Relaxed structures: Hf3NbAl2

In Hf3NbAl2, a fraction x of the Nb atoms was replaced by Ta. Every composition used one cell of 12 atoms with 2 of these sites, and the atoms and the lattice relaxed.

Hf3NbAl2 (C2/m), relaxed in r2SCAN:
{"group": "C2/m", "cell": {"a": 8.305, "b": 4.794, "c": 5.745, "beta": 90.0}, "sites": [["Al", "4i", 0.1665, 0.5, 0.2299], ["Hf", "2a", 0, 0, 0], ["Hf", "4i", 0.1668, 0.5, 0.7178], ["Nb", "2c", 0, 0, 0.5]]}

Hf3NbAl2 (C2/m), relaxed in PBEsol:
{"group": "C2/m", "cell": {"a": 8.251, "b": 4.764, "c": 5.691, "beta": 90.0}, "sites": [["Al", "4i", 0.1666, 0.5, 0.7691], ["Hf", "2a", 0, 0, 0], ["Hf", "4i", 0.1669, 0.5, 0.2799], ["Nb", "2c", 0, 0, 0.5]]}

Hf3NbAl2 (started in C2/m), relaxed in HSEsol:
{"group": "P-3m1", "cell": {"a": 4.765, "c": 5.715}, "sites": [["Al", "2d", "1/3", "2/3", 0.7722], ["Hf", "1a", 0, 0, 0], ["Hf", "2d", "1/3", "2/3", 0.2859], ["Nb", "1b", 0, 0, 0.5]]}

Hf3NbAl2 (C2/m), relaxed in HSE06:
{"group": "C2/m", "cell": {"a": 8.265, "b": 4.77, "c": 5.863, "beta": 90.01}, "sites": [["Al", "4i", 0.1667, 0.5, 0.208], ["Hf", "2a", 0, 0, 0], ["Hf", "4i", 0.1666, 0.5, 0.6894], ["Nb", "2c", 0, 0, 0.5]]}

Hf6TaNbAl4 (C2/m), relaxed in PBEsol:
{"group": "C2/m", "cell": {"a": 14.049, "b": 4.76, "c": 8.247, "beta": 125.94}, "sites": [["Al", "4i", 0.1331, 0, 0.4661], ["Al", "4i", 0.1332, 0.5, 0.967], ["Hf", "4i", 0.1113, 0, 0.7782], ["Hf", "4i", 0.1115, 0.5, 0.2783], ["Hf", "4i", 0.2495, 0.5, 0.7494], ["Nb", "2d", 0, 0.5, 0.5], ["Ta", "2a", 0, 0, 0]]}

Hf6TaNbAl4 (C2/m), relaxed in HSEsol:
{"group": "C2/m", "cell": {"a": 14.079, "b": 4.763, "c": 8.254, "beta": 125.86}, "sites": [["Al", "4i", 0.1338, 0, 0.4667], ["Al", "4i", 0.1339, 0.5, 0.968], ["Hf", "4i", 0.1095, 0, 0.776], ["Hf", "4i", 0.1098, 0.5, 0.2768], ["Hf", "4i", 0.2494, 0.5, 0.7493], ["Nb", "2d", 0, 0.5, 0.5], ["Ta", "2a", 0, 0, 0]]}

Hf6TaNbAl4 (C2/m), relaxed in HSE06:
{"group": "C2/m", "cell": {"a": 14.219, "b": 4.794, "c": 8.304, "beta": 125.71}, "sites": [["Al", "4i", 0.1356, 0.5, 0.9697], ["Al", "4i", 0.1356, 0, 0.4684], ["Hf", "4i", 0.1069, 0, 0.7734], ["Hf", "4i", 0.1073, 0.5, 0.2745], ["Hf", "4i", 0.2495, 0.5, 0.7495], ["Nb", "2d", 0, 0.5, 0.5], ["Ta", "2a", 0, 0, 0]]}

Hf3TaAl2 (P-3m1), relaxed in r2SCAN:
{"group": "P-3m1", "cell": {"a": 4.785, "c": 5.737}, "sites": [["Al", "2d", "1/3", "2/3", 0.7648], ["Hf", "1a", 0, 0, 0], ["Hf", "2d", "1/3", "2/3", 0.277], ["Ta", "1b", 0, 0, 0.5]]}

Hf3TaAl2 (started in P-3m1), relaxed in PBEsol:
{"group": "C2/m", "cell": {"a": 8.24, "b": 4.756, "c": 5.688, "beta": 90.01}, "sites": [["Al", "4i", 0.1667, 0.5, 0.7643], ["Hf", "2a", 0, 0, 0], ["Hf", "4i", 0.1667, 0.5, 0.2753], ["Ta", "2c", 0, 0, 0.5]]}

Hf3TaAl2 (started in P-3m1), relaxed in HSEsol:
{"group": "C2/m", "cell": {"a": 8.245, "b": 4.761, "c": 5.705, "beta": 90.01}, "sites": [["Al", "4i", 0.1667, 0.5, 0.7646], ["Hf", "2a", 0, 0, 0], ["Hf", "4i", 0.1667, 0.5, 0.2774], ["Ta", "2c", 0, 0, 0.5]]}

Hf3TaAl2 (started in P-3m1), relaxed in HSE06:
{"group": "C2/m", "cell": {"a": 8.297, "b": 4.793, "c": 5.768, "beta": 90.01}, "sites": [["Al", "4i", 0.1668, 0.5, 0.7665], ["Hf", "2a", 0, 0, 0], ["Hf", "4i", 0.1667, 0.5, 0.2805], ["Ta", "2c", 0, 0, 0.5]]}
